Relaxed structures: amorphous Ge21As5Se74

A learned potential made each cell by melting and quenching, and DFT then relaxed it at 0 K.

A cell of the glass, with its volume free (As4Ge21Se73), relaxed in r2SCAN+rVV10:
98
Lattice="14.389 0 0 0 14.389 0 0 0 14.389" pbc="T T T"
Ge 6.373 1.589 0.031
Se 11.533 0.083 0.14
Se 9.99 9.155 0.245
Se 11.112 6.035 0.532
Se 8 12.351 0.603
Ge 10.346 12.45 0.745
Ge 2.254 5.114 0.813
Se 8.57 1.592 0.9
Se 7.234 6.871 1.246
Ge 13.536 3.485 1.333
Se 11.205 3.85 1.414
Ge 2.671 10.546 1.5
Ge 5.881 4.914 1.607
Se 5.377 0.245 1.733
Se 4.827 9.684 1.867
Se 0.235 5.481 2.018
Se 1.062 8.847 1.974
As 7.7 14.13 2.248
Se 2.168 12.718 2.325
Ge 10.389 9.638 2.512
Se 3.78 5.443 2.587
Se 13.883 1.556 2.694
Se 11.078 11.872 2.93
Se 7.054 3.542 3.115
Se 12.054 8.09 3.254
Ge 7.796 7.241 3.517
Se 8.402 9.51 3.876
Se 10.735 1.066 4.237
Se 9.588 5.896 4.318
As 5.11 9.933 4.261
Se 5.661 12.29 4.35
Ge 3.293 12.488 4.413
Ge 13.808 2.484 4.864
Se 5.943 6.902 4.995
Ge 6.38 4.566 5.144
Se 1.509 3.529 5.319
Se 2.909 10.319 5.279
Se 2.667 0.141 5.463
Se 11.986 8.446 5.542
Se 12.431 4.285 5.6
Se 7.102 0.522 5.678
Se 0.755 7.359 5.922
Ge 9.457 0.433 6.034
Se 13.414 0.497 6.159
As 9.817 7.382 6.187
Se 4.683 3.401 6.328
Ge 0.131 5.121 6.413
Se 9.844 12.487 6.416
Se 8.221 3.996 6.506
Se 2.953 6.835 6.603
Ge 6.649 2.34 7.123
Se 6.133 12.058 7.844
Se 3.056 14.136 7.788
Se 10.725 5.89 7.87
Se 10.146 1.712 7.97
As 2.016 1.942 8.236
Se 14.046 1.259 8.268
Ge 8.503 12.077 8.303
Se 0.014 11.571 8.495
Se 12.217 10.759 8.561
Se 9.138 9.806 8.694
Se 0.465 4.988 8.821
Se 5.751 8.21 8.797
Ge 2.375 6.414 8.907
Se 12.64 8.512 9.278
Se 6.373 1.61 9.357
Ge 8.667 0.992 9.673
Se 9.399 6.527 9.697
Se 7.768 4.833 9.951
Se 3.925 4.943 9.963
Se 2.22 8.482 10.091
Se 5.354 11.837 10.061
Se 12.119 3.681 10.219
Ge 5.877 6.285 10.157
Se 8.989 13.148 10.353
Ge 6.234 9.7 10.611
Se 1.944 1.916 10.665
Ge 0.013 9.055 10.782
Se 0.385 11.428 10.825
Se 8.603 9.773 10.977
Se 2.628 14.058 11.086
Se 11.551 1.889 11.608
Se 12.624 5.514 11.616
Se 9.213 2.148 11.686
Se 6.196 0.251 12.447
Se 6.511 6.917 12.369
Se 5.274 8.902 12.624
Se 10.531 5.907 12.668
Se 13.647 8.363 12.929
Se 12.673 13.272 12.926
Se 3.94 14.041 12.985
Se 2.614 6.574 13.359
Se 2.423 10.571 13.514
Se 0.032 2.828 13.617
Se 11.379 11.001 13.572
Se 5.628 3.793 13.893
Ge 1.352 8.481 14.036
Se 2.273 2.876 14.351

A cell of the glass, with its volume free (As6Ge21Se75), relaxed in r2SCAN+rVV10:
102
Lattice="14.5477 0 0 0 14.5477 0 0 0 14.5477" pbc="T T T"
Ge 9.641 12.526 0.042
Ge 2.522 7.13 0.145
Se 13.66 4.17 0.182
Se 9.053 0.249 0.304
As 1.555 4.089 0.307
Se 4.713 8.098 0.311
Se 4.565 3.371 0.704
Se 8.602 8.268 0.663
Se 2.296 0.803 1.234
Se 3.985 11.803 1.193
Se 0.288 12.206 1.207
Se 10.416 9.586 1.352
Se 6.273 4.865 1.622
Se 12.368 7.001 1.809
Se 1.939 5.767 2.021
Se 8.866 6.435 2.214
Se 9.457 11.566 2.222
Ge 2.242 13.173 2.172
Ge 4.213 1.692 2.319
As 13.424 4.902 2.477
Se 6.114 0.314 2.622
Se 11.565 3.463 3.092
Se 1.752 9.491 3.372
Se 13.172 0.064 3.804
Se 5.737 7.742 3.825
Ge 11.622 7.617 3.958
Se 9.405 0.241 4.203
Se 9.23 7.497 4.245
Se 12.417 9.842 4.425
Ge 13.101 2.35 4.549
Se 0.688 3.208 4.515
As 4.616 5.696 4.499
Se 2.405 13.321 4.491
Se 3.819 2.333 4.571
Ge 6.038 1.501 4.703
Se 7.562 3.349 4.777
As 11.404 13.499 4.872
Ge 0.031 9.123 5.018
Ge 2.542 10.993 5.018
Se 0.152 6.777 5.317
Se 12.447 6.293 5.743
Se 4.747 10.86 5.783
Ge 5.052 8.51 5.935
Se 6.189 4.707 6.103
Se 8.639 11.64 6.172
Ge 8.389 14.003 6.199
Se 3.415 6.846 6.334
Se 6.109 14.514 6.508
Se 0.94 10.572 6.714
Se 12.25 2.49 6.785
Ge 11.634 0.238 7.011
Se 1.134 4.361 7.321
Se 6.913 8.117 7.376
As 0.991 1.965 7.646
Se 12.4 11.593 7.656
Se 10.091 8.947 7.866
Ge 10.077 11.296 8.038
Se 9.493 0.357 8.076
Se 3.356 1.653 8.148
Se 13.056 13.666 8.578
Se 13.787 8.234 8.911
Se 8.053 3.68 9.037
Se 2.804 9.071 9.092
Se 12.391 4.677 9.269
Se 5.859 11.387 9.272
Ge 6.291 9.058 9.447
Se 1.666 5.206 9.531
Se 1.978 12.746 9.543
Ge 11.542 8.323 9.628
Se 6.284 5.125 9.699
Se 10.561 6.116 9.674
Se 0.035 1.743 9.935
Ge 3.126 0.267 10.028
Ge 14.099 6.13 10.029
Ge 3.617 11.123 10.032
Se 9.175 12.263 9.997
Se 4.389 8.001 10.483
Se 5.184 3.553 11.015
Se 7.927 8.374 11.014
Se 5.233 14.296 11.054
Se 10.047 1.394 11.27
Ge 8.756 3.388 11.292
Ge 9.192 10.371 11.42
Se 1.751 1.496 11.536
Se 11.414 9.564 11.656
Se 0.471 8.64 12.19
Se 13.57 6.721 12.262
Se 10.111 5.031 12.405
Se 4.004 10.482 12.353
Se 12.477 13.717 12.516
Se 6.808 3.249 12.715
Se 2.381 5.497 13.021
Se 4.413 0.046 13.205
Se 8.056 11.232 13.321
Ge 10.539 1.622 13.579
As 3.285 12.412 13.578
Se 0.849 12.925 13.604
Se 12.852 1.107 13.839
Se 11.879 11.981 13.989
Se 6.057 6.261 14.282
Se 9.752 3.705 14.406
Se 0.897 8.879 14.454

A cell of the glass, with its volume free (As4Ge21Se73), relaxed in r2SCAN+rVV10:
98
Lattice="14.4141 0 0 0 14.4141 0 0 0 14.4141" pbc="T T T"
Se 8.338 11.961 0.107
Se 14.161 10.759 0.419
Se 1.362 14.278 0.387
Se 7.33 1.828 0.528
Se 10.66 9.138 0.811
Ge 11.35 1.105 1.206
Se 13.183 2.621 1.187
Ge 1.798 7.938 1.311
Se 3.164 0.966 1.384
Ge 12.883 9.174 1.668
Se 11.829 13.21 1.704
Se 14.033 7.094 1.775
As 8.001 13.403 2.012
Ge 9.633 4.045 2.15
Se 6.192 2.942 2.237
Se 3.441 6.486 2.247
Se 5.609 13.066 2.156
Se 2.407 9.984 2.348
Se 2.35 2.911 2.407
Se 6.281 9.109 2.404
Se 7.503 4.879 2.796
Se 9.979 1.859 3.007
Se 11.23 5.597 2.981
Ge 4.111 8.565 3.211
Ge 6.227 11.217 3.5
Se 9.73 7.319 3.586
Se 12.497 10.154 3.828
Se 8.464 11.884 3.872
Se 0.417 12.694 4.132
Ge 1.652 1.766 4.408
Se 13.709 1.934 4.506
Se 2.368 13.911 4.622
Se 4.452 11.177 5.123
Se 12.859 8.326 5.241
Se 11.162 13.786 5.284
Ge 13.48 14.172 5.444
Se 3.355 4.695 5.497
Se 4.176 8.878 5.585
Se 7.746 0.459 5.762
As 10.637 7.465 5.828
Se 10.589 3.317 6.236
Se 7.567 9.383 6.165
Se 2.953 2.478 6.256
Se 9.864 9.701 6.272
Se 13.731 5.139 6.715
Se 6.802 2.32 6.819
Se 7.373 5.81 6.916
As 0.795 6.984 7.078
Ge 8.553 3.828 7.373
Se 3.04 5.987 7.389
Se 8.232 13.369 7.52
Se 14.38 0.123 7.571
Se 0.772 10.99 7.611
Ge 10.614 13.657 7.596
Se 6.975 8.928 8.42
Se 11.719 11.717 8.406
Ge 11.29 3.048 8.476
Se 8.279 7.029 8.771
Se 13.403 4.095 8.874
As 13.94 12.605 8.912
Se 4.896 0.083 9.236
Se 3.55 8.974 9.198
Se 4.275 11.216 9.182
Se 11.229 0.795 9.296
Se 0.17 7.445 9.365
Ge 1.267 9.57 9.441
Se 5.32 3.932 9.624
Se 9.452 4.104 9.584
Se 1.811 2.393 9.674
Ge 4.064 2.019 10.346
Se 3.986 5.587 10.522
Se 7.758 12.099 10.509
Ge 6.389 13.979 11.047
Ge 5.68 11.123 11.143
Se 7.768 1.472 11.275
Se 0.952 10.959 11.356
Se 12.82 2.339 11.621
Ge 0.786 2.305 11.809
Se 9.374 8.229 11.761
Se 5.724 8.826 11.788
Se 12.882 8.086 12.188
Se 11.429 11.734 12.277
Se 1.541 0.134 12.47
Se 4.238 1.961 12.723
Se 5.058 12.847 12.68
Ge 6.481 2.713 12.866
Se 6.824 5.116 12.897
Se 4.595 5.643 12.867
Ge 11.072 9.466 12.91
Ge 0.292 9.378 12.973
Se 1.02 4.251 13.166
Se 7.546 8.67 13.223
Se 2.144 7.968 13.377
Ge 13.115 3.766 13.519
Se 10.283 0.722 13.551
Se 11.474 5.493 13.563
Se 9.773 3.969 14.127
Ge 10.487 12.841 14.145

A cell of the glass, with its volume free (As6Ge21Se75), relaxed in r2SCAN+rVV10:
102
Lattice="14.7133 0 0 0 14.7133 0 0 0 14.7133" pbc="T T T"
As 10.608 7.711 0.039
Se 0.361 1.806 0.321
Se 10.066 4.121 0.312
Se 9.899 0.306 0.377
Se 8.173 7.963 0.354
Ge 2.339 12.416 0.56
Se 6.577 2.044 0.652
Se 5.227 7.434 0.723
Se 3.55 14.436 0.824
Se 2.882 7.812 1.033
Se 7.226 12.168 1.135
Se 11.417 9.638 1.275
Se 1.674 3.373 1.582
Ge 8.53 1.554 1.897
Se 10.902 13.563 1.919
Se 9.673 3.58 2.535
Se 14.702 7.691 2.55
As 13.818 5.385 2.682
Se 2.164 11.327 2.674
Ge 8.769 12.986 2.752
Ge 5.722 8.115 2.948
Se 14.506 11.296 2.893
Ge 12.472 8.375 2.976
Se 11.592 6.2 3.305
Se 3.919 4.912 3.358
Se 8.009 8.009 3.615
Se 5.285 10.358 3.701
Se 7.915 0.274 3.775
Se 4.232 7.024 4.417
Se 9.26 11.508 4.514
Ge 7.402 10.031 4.739
Se 0.947 2.879 4.992
Se 14.351 4.819 5.004
Se 12.248 9.521 5.062
Ge 14.431 10.371 5.072
Ge 3.105 3.831 5.348
Se 1.512 8.857 5.422
Se 4.66 2.07 5.813
Se 11.01 2.111 5.762
Se 6.935 4.361 6.017
As 10.928 14.472 6.119
Se 8.596 6.031 6.293
Se 3.849 11.895 6.397
Ge 2.028 10.506 7.036
Se 14.698 11.776 6.955
Se 3.002 5.373 7.138
Se 7.197 10.187 7.106
Se 8.764 14.05 7.25
Se 9.479 9.528 7.332
Se 8.184 1.533 7.727
Ge 5.327 5.139 7.666
Se 1.557 14.617 7.742
Se 12.322 5.059 7.858
Ge 11.521 2.802 7.995
Ge 4.393 1.855 8.187
Ge 3.426 13.198 8.31
Se 12.034 14.238 8.301
Se 13.365 1.405 8.522
Se 6.113 7.097 8.632
As 8.369 6.039 8.657
Se 5.357 14.477 8.762
Se 2.155 1.885 8.855
Se 2.595 9.623 9.146
Se 9.577 8.069 9.157
Se 9.597 2.433 9.377
Se 5.391 3.562 9.464
Ge 12.819 5.383 10.129
Se 13.568 7.634 10.201
Se 3.065 11.706 10.189
Se 14.419 11.997 10.523
Se 8.054 11.154 10.608
Se 14.418 3.94 11.236
Se 9.724 14.237 11.378
Se 6.643 9.53 11.499
Se 12.393 11.281 11.481
Se 10.981 4.891 11.576
Se 6.352 1.254 11.727
Se 2.253 6.264 11.664
Se 7.161 6.038 11.784
Se 2.106 14.677 11.846
Se 3.777 8.059 11.929
Ge 0.181 7.384 12.169
Se 13.026 0.188 12.337
Ge 8.094 12.813 12.331
Ge 0.184 13.437 12.331
Se 10.425 8.694 12.524
Ge 8.125 8.051 12.702
As 11.434 13.169 12.74
Se 6.086 13.97 12.881
Ge 12.867 4.467 12.991
Se 0.487 9.503 13.172
As 7.821 2.451 13.35
Se 3.789 2.891 13.44
Se 6.811 4.646 13.649
Ge 2.739 9.132 13.779
Ge 2.362 1.041 13.949
Se 3.873 11.21 13.916
Se 13.707 6.425 14.002
Se 8.676 11.403 14.186
Se 2.406 4.559 14.406
Se 0.089 12.615 14.566
Se 12.19 2.96 14.675

A cell of the glass, with its volume free (As4Ge21Se73), relaxed in r2SCAN+rVV10:
98
Lattice="14.4535 0 0 0 14.4535 0 0 0 14.4535" pbc="T T T"
Se 0.105 11.239 0.095
Ge 8.771 13.235 0.231
Se 11.125 10.106 0.296
Se 12.666 2.568 0.442
Se 0.745 9.01 0.505
Ge 9.725 8.188 0.559
Se 1.444 0.632 0.694
Se 14.218 4.321 0.661
Ge 8.114 2.305 1.024
Se 4.385 12.121 1.002
Se 11.559 6.839 1.251
Se 7.646 8.397 1.667
Se 4.702 1.416 2.049
Se 6.125 3.263 1.995
Ge 10.622 11.209 2.324
Se 10.84 4.941 2.435
Se 8.516 12.345 2.388
Se 9.782 1.685 2.628
Se 2.976 11.205 2.637
Se 12.385 12.764 2.605
Se 3.781 9.079 3.201
Se 1.362 2.719 3.474
Se 13.86 6.965 3.678
Ge 8.396 8.932 3.864
Se 2.47 4.693 4.006
Se 10.635 9.635 4.11
Se 6.574 0.459 4.469
As 11.743 5.919 4.488
Se 13.636 0.484 4.59
Ge 8.63 1.65 4.699
Se 7.069 10.675 4.813
Se 14.394 10.99 4.935
As 12.702 12.699 5.002
Ge 5.146 9.365 5.136
Se 0.998 6.123 5.156
Se 2.948 13.815 5.152
Ge 1.356 1.121 5.269
Se 12.525 3.822 5.323
Se 5.782 7.039 5.28
Se 8.129 7.117 5.367
Se 8.543 3.726 5.91
Se 10.026 0.476 6.205
Se 6.539 13.944 6.641
Se 3.924 10.581 6.789
Ge 4.276 0.133 6.979
Se 3.863 2.476 7.194
Ge 14.051 10.375 7.2
Se 1.572 2.003 7.488
Se 0.746 8.348 7.539
Ge 9.464 2.332 7.607
Ge 12.501 4.55 7.574
Se 11.712 10.074 7.624
Se 11.642 6.754 7.745
Se 7.717 9.785 7.923
Se 13.055 13.576 8.375
Se 0.134 4.995 8.639
Ge 5.526 10.493 8.562
Se 0.368 12.076 8.68
Se 11.402 2.889 8.905
Se 6.692 6.066 8.962
Se 9.271 12.776 9.007
Se 3.63 13.547 9.045
Se 7.651 1.863 9.107
As 13.649 7.199 9.067
Ge 11.476 11.923 9.076
Se 8.84 5.315 9.523
Se 5.731 12.676 9.591
Se 4.605 8.951 10.139
Se 8.47 9.316 10.14
Ge 6.66 7.844 10.545
Se 9.843 14.353 10.675
As 7.94 3.508 10.846
Se 4.386 2.143 10.986
Se 1.228 9.817 11.224
Se 11.878 11.105 11.277
Se 0.237 2.719 11.67
Se 1.423 13.596 11.755
Se 12.251 5.583 11.878
Se 9.897 2.907 12.177
Ge 10.31 12.622 12.198
Se 1.562 6.305 12.28
Se 12.436 7.916 12.271
Se 5.133 3.854 12.404
Se 13.615 13.81 12.432
Se 4.453 0.394 12.576
Ge 0.333 8.255 12.743
Ge 14.291 4.76 12.773
Se 6.858 7.1 12.803
Se 9.205 7.427 12.789
Ge 1.748 11.498 12.847
Se 8.257 11.686 12.941
Se 3.986 10.927 13.466
Ge 14.25 1.353 13.577
Se 3.266 3.895 13.879
Se 7.34 0.543 14.121
Se 9.116 4.012 14.092
Se 11.064 13.743 14.165
Ge 3.473 1.605 14.44

A cell of the glass, with its volume free (As6Ge21Se75), relaxed in r2SCAN+rVV10:
102
Lattice="14.5231 0 0 0 14.5231 0 0 0 14.5231" pbc="T T T"
Se 7.73 0.113 0.142
Se 13.267 3.402 0.305
Se 4.169 6.8 0.285
Ge 12.969 1.044 0.359
Se 14.493 8.244 0.574
Ge 3.414 10.285 0.671
Se 7.733 8.499 0.864
Se 5.383 11.611 0.902
Se 0.562 0.419 1.27
As 10.914 9.903 1.34
Ge 0.792 2.775 1.365
Se 11.038 0.212 1.489
Ge 3.388 4.999 1.643
Se 1.761 11.624 1.705
Se 12.643 11.524 1.89
Se 8.791 3.469 2.032
Se 5.044 1.923 2.08
Se 3.662 8.281 2.056
Ge 14.507 10.061 2.072
Se 5.265 4.136 2.824
Ge 10.439 2.007 2.922
Se 1.592 5.78 2.995
Se 9.542 10.295 3.324
Se 12.358 3.239 3.468
Se 1.287 3.52 3.591
Se 6.297 13.457 3.856
As 9.588 8.013 4.026
Se 7.257 7.311 4.057
Se 4.25 10.139 4.109
Ge 4.88 0.821 4.186
Se 0.068 9.013 4.196
Se 13.384 14.051 4.366
Se 2.54 0.487 4.594
Se 9.613 0.989 4.894
Ge 6.021 8.961 5.246
As 13.064 10.529 5.296
Ge 11.853 3.805 5.707
Se 14.475 12.474 5.688
Se 12.936 5.919 5.775
Ge 11.711 0.356 5.885
Ge 5.934 12.385 5.941
Se 5.93 1.982 5.956
Se 3.744 11.437 6.005
Se 7.513 10.61 6.055
Se 4.173 3.507 6.28
Se 9.665 4.591 6.261
Se 3.275 6.877 6.252
Se 10.034 8.563 6.34
Se 2.562 0.237 6.91
Ge 10.952 6.477 6.979
Se 12.628 2.128 7.215
Se 5.145 7.944 7.215
Se 10.935 13.05 7.179
Se 13.348 9.419 7.448
Se 2.736 2.468 7.826
Se 6.353 13.673 7.938
Se 1.083 9.679 8.088
Ge 1.921 7.399 8.177
Se 7.873 2.825 8.459
Se 0.302 5.715 8.475
Se 7.655 12.193 9.124
Se 7.818 6.203 9.24
Se 11.298 6.75 9.34
Ge 11.832 13.6 9.297
Se 3.965 11.17 9.352
Se 14.183 13.32 9.574
Se 6.058 2.092 9.752
Se 3.273 0.128 10.015
Se 10.834 1.086 10.036
Se 11.102 4.539 9.972
Se 3.381 7.357 10.079
Se 6.085 10.548 10.068
As 8.615 4.233 10.326
Se 3.562 5.024 10.339
Ge 1.19 4.8 10.5
As 13.535 11.227 10.637
Se 0.405 2.6 10.665
Se 11.174 11.849 10.724
Se 2.928 12.48 11.01
Se 7.079 0.526 11.185
Ge 8.027 7.315 11.318
Se 14.227 8.038 11.384
Se 9.023 9.462 11.474
Se 2.378 1.447 11.771
Se 5.855 7.446 12.199
As 10.555 0.343 12.329
Se 0.222 5.965 12.378
Se 12.945 0.131 12.739
Se 9.151 6.001 12.942
Se 10.261 2.659 13.01
Se 2.994 9.61 12.961
Se 14.129 11.558 12.96
Ge 0.592 9.406 13.116
Se 6.138 11.414 13.209
Ge 5.966 0.975 13.27
Se 6.413 3.358 13.587
Ge 8.093 10.061 13.636
Se 3.915 0.11 13.68
Ge 6.998 6.544 14.111
Ge 8.399 2.378 14.487
Se 2.548 3.564 14.5
Se 9.773 11.537 14.513
